Relaxed structures: I41md NbP(001) on I41/a CaMoO4(001)

5 cells of NbP(001) on 2 of CaMoO4(001), with [2-10] along [110]; the film is strained by −1.2% and −1.2% in the plane and +1.2% along its normal. The learned potential PET-MAD placed the film on the substrate, for up to three pairs of terminations. DFT then relaxed up to 6 Å on each side of the interface, with the rest of the substrate held and the rest of the film rigid, and the same atoms of each slab alone.

The interface (14 Ca, 14 Mo, 25 Nb, 56 O and 25 P atoms), relaxed in r2SCAN+rVV10:
134
Lattice="5.2092 5.2092 0 -5.2092 5.2092 0 0 0 48" pbc="T T F"
O -0.882 1.164 7.447
O 0.876 4.057 7.445
O -0.882 6.373 7.447
O 0.876 9.266 7.445
Mo -0.004 0.004 8.42
Mo -0.004 5.213 8.42
Ca 2.602 2.605 8.473
Ca 2.602 7.814 8.473
O -1.286 4.317 9.323
O 3.923 4.317 9.323
O -3.926 6.103 9.324
O 1.283 6.103 9.324
O -1.254 1.758 10.259
O 1.255 3.451 10.262
O -1.254 6.967 10.259
O 1.255 8.66 10.262
Mo 0 2.604 11.202
Ca -2.607 5.21 11.197
Ca 2.603 5.21 11.197
Mo 0 7.814 11.202
O 0.802 1.357 12.173
O -0.803 3.852 12.173
O 0.802 6.566 12.173
O -0.803 9.061 12.173
O -3.404 3.867 13.083
O 1.805 3.866 13.083
O -1.805 6.552 13.083
O 3.404 6.552 13.083
Ca 0 0 14.051
Mo -2.605 2.605 14.051
Mo 2.605 2.605 14.051
Ca 0 5.209 14.051
O 1.343 1.805 15.018
O -1.343 3.404 15.018
O 1.343 7.015 15.018
O -1.343 8.613 15.018
O -3.866 4.41 15.909
O 1.343 4.41 15.909
O -1.343 6.008 15.909
O 3.866 6.008 15.909
Ca 0 2.605 16.877
Mo -2.605 5.209 16.877
Mo 2.605 5.209 16.877
Ca 0 7.814 16.877
O -1.805 3.947 17.845
O 3.404 3.947 17.845
O -3.404 6.471 17.845
O 1.805 6.471 17.845
O -0.799 1.262 18.735
O 0.799 3.947 18.735
O -0.799 6.471 18.735
O 0.799 9.156 18.735
Mo 0 0 19.703
Ca -2.605 2.605 19.703
Ca 2.605 2.605 19.703
Mo 0 5.209 19.703
O -1.262 4.41 20.671
O 3.947 4.41 20.671
O -3.947 6.008 20.671
O 1.262 6.008 20.671
O -1.268 1.767 21.521
O 1.274 3.432 21.514
O -1.282 7.013 21.586
O 1.236 8.646 21.611
Mo 0.008 2.599 22.439
Ca -2.617 5.187 22.545
Mo -0.004 7.787 22.54
Ca 2.632 5.221 22.608
O 0.82 1.348 23.402
O -0.872 3.809 23.377
O 0.828 6.517 23.418
O -0.858 8.952 23.667
O 1.759 3.969 24.409
O -1.787 6.474 24.413
O -3.431 3.88 24.631
O 3.523 6.514 24.685
Mo -2.222 8.047 25.148
Ca -0.169 4.985 25.179
Ca 0.265 0.273 25.328
Mo 2.454 7.69 25.562
O 1.02 6.607 26.085
O 1.625 2.363 26.468
O -1.313 3.476 26.505
O -1.206 8.959 26.492
Nb -1.951 7.337 27.935
Nb 0.252 2.992 28.012
Nb 1.426 6.274 28.019
Nb -2.718 4.054 28.074
Nb 4.424 5.023 28.192
P -0.707 5.269 28.897
P 2.259 4.132 29.035
P -3.904 6.111 28.988
P 0.357 8.24 29.049
P -1.748 1.959 29.093
Nb 0.796 4.651 30.916
Nb -2.29 5.68 30.895
Nb -1.266 8.812 30.908
Nb -0.204 1.505 30.955
Nb 1.867 7.763 30.956
P 1.872 2.557 31.896
P -1.264 3.607 31.903
P -4.378 4.639 31.906
P 2.901 5.67 31.909
P -0.23 6.732 31.902
Nb -1.779 2.035 33.814
Nb 2.388 4.119 33.814
Nb -0.737 5.161 33.814
Nb -3.863 6.202 33.814
Nb 0.304 8.286 33.814
P 0.304 3.078 34.78
P -2.821 4.12 34.78
P 4.471 5.162 34.78
P 1.346 6.204 34.78
P -1.779 7.246 34.78
Nb 1.868 2.561 36.678
Nb -1.258 3.603 36.678
Nb -4.383 4.645 36.678
Nb 2.91 5.687 36.678
Nb -0.216 6.728 36.678
P -0.216 1.518 37.662
P 0.826 4.643 37.662
P -2.299 5.685 37.662
P 1.868 7.769 37.662
P -1.258 8.811 37.662
Nb 0.309 3.083 39.605
Nb -2.817 4.125 39.605
Nb 4.476 5.167 39.605
Nb 1.35 6.209 39.605
Nb -1.775 7.251 39.605
P -1.775 2.039 40.521
P 2.392 4.123 40.521
P -0.734 5.165 40.521
P -3.859 6.207 40.521
P 0.308 8.29 40.521

The strained slab of I41md NbP(001) alone (25 Nb and 25 P atoms), relaxed in r2SCAN+rVV10:
50
Lattice="5.2092 5.2092 0 -5.2092 5.2092 0 0 0 25.6" pbc="T T F"
Nb 0.286 3.125 6.568
Nb -2.839 4.167 6.568
Nb 4.455 5.21 6.568
Nb 1.329 6.252 6.568
Nb -1.796 7.293 6.568
P -1.797 2.083 7.437
P 2.37 4.167 7.436
P -0.755 5.209 7.436
P -3.88 6.251 7.437
P 0.287 8.335 7.437
Nb -0.234 1.563 9.358
Nb 0.808 4.689 9.357
Nb -2.318 5.73 9.357
Nb 1.85 7.814 9.358
Nb -1.276 8.856 9.357
P 1.85 2.605 10.332
P -1.276 3.647 10.332
P -4.402 4.689 10.332
P 2.891 5.73 10.332
P -0.234 6.772 10.332
Nb -1.797 2.084 12.234
Nb 2.37 4.167 12.234
Nb -0.755 5.209 12.234
Nb -3.881 6.251 12.234
Nb 0.287 8.335 12.234
P 0.287 3.127 13.2
P -2.839 4.169 13.2
P 4.454 5.211 13.2
P 1.328 6.253 13.2
P -1.797 7.294 13.2
Nb 1.85 2.61 15.098
Nb -1.275 3.652 15.098
Nb -4.401 4.693 15.098
Nb 2.892 5.735 15.098
Nb -0.234 6.777 15.098
P -0.233 1.566 16.082
P 0.808 4.692 16.082
P -2.317 5.734 16.082
P 1.85 7.817 16.082
P -1.275 8.859 16.082
Nb 0.291 3.132 18.024
Nb -2.835 4.174 18.024
Nb 4.458 5.216 18.024
Nb 1.333 6.258 18.024
Nb -1.793 7.299 18.024
P -1.793 2.088 18.941
P 2.374 4.172 18.941
P -0.751 5.214 18.941
P -3.877 6.255 18.941
P 0.291 8.339 18.941
